Relaxed structures from a DFT study of the reaction NH3* + Br* → NH2* + HBr* on Mo(110) precovered with 6.2 Br per nm²

They can include metastable forms and reference structures, such as a clean host or a free molecule. Learned potentials proposed many of the starting structures, and made any amorphous part.

A slab (Br7Mo64), relaxed in rev-vdW-DF2 with the first 32 atoms held:
71
Lattice="10.9074 0 0 -3.6358 10.2836 0 0 0 25" pbc="T T F"
Mo 0 0 6
Mo 2.727 0 6
Mo 5.454 0 6
Mo 8.181 0 6
Mo -0.909 2.571 6
Mo 1.818 2.571 6
Mo 4.545 2.571 6
Mo 7.272 2.571 6
Mo -1.818 5.142 6
Mo 0.909 5.142 6
Mo 3.636 5.142 6
Mo 6.363 5.142 6
Mo -2.727 7.713 6
Mo 0 7.713 6
Mo 2.727 7.713 6
Mo 5.454 7.713 6
Mo 0.909 1.285 8.226
Mo 3.636 1.285 8.226
Mo 6.363 1.285 8.226
Mo 9.089 1.285 8.226
Mo 0 3.856 8.226
Mo 2.727 3.856 8.226
Mo 5.454 3.856 8.226
Mo 8.181 3.856 8.226
Mo -0.909 6.427 8.226
Mo 1.818 6.427 8.226
Mo 4.545 6.427 8.226
Mo 7.272 6.427 8.226
Mo -1.818 8.998 8.226
Mo 0.909 8.998 8.226
Mo 3.636 8.998 8.226
Mo 6.363 8.998 8.226
Mo 0.922 5.132 10.409
Mo 0.001 0.003 10.475
Mo 2.711 0.011 10.452
Mo 5.452 0.002 10.481
Mo -0.914 2.582 10.45
Mo 1.833 2.572 10.471
Mo 4.558 2.562 10.47
Mo 7.269 2.572 10.481
Mo 3.639 5.127 10.471
Mo 9.08 5.149 10.479
Mo 6.348 5.154 10.452
Mo -2.715 7.705 10.453
Mo -0.01 7.72 10.479
Mo 2.715 7.713 10.451
Mo 5.452 7.71 10.475
Mo 4.559 10.273 10.451
Mo -0.82 6.365 12.539
Mo 6.405 8.967 12.546
Mo 6.421 1.244 12.57
Mo 0.884 1.323 12.562
Mo 2.654 3.907 12.561
Mo 8.116 3.885 12.569
Mo 4.502 6.437 12.562
Mo 0.861 9.05 12.57
Mo 3.641 1.282 12.742
Mo 9.092 1.295 12.738
Mo 0.009 3.818 12.659
Mo 5.458 3.852 12.741
Mo 1.856 6.432 12.659
Mo 7.269 6.422 12.738
Mo -1.813 9.003 12.737
Mo 3.627 8.992 12.737
Br 1.945 0.547 14.801
Br 5.311 2.03 14.784
Br 9.389 3.182 14.772
Br 5.59 5.699 14.802
Br -1.942 7.158 14.753
Br 1.948 8.084 14.773
Br 5.285 9.761 14.768
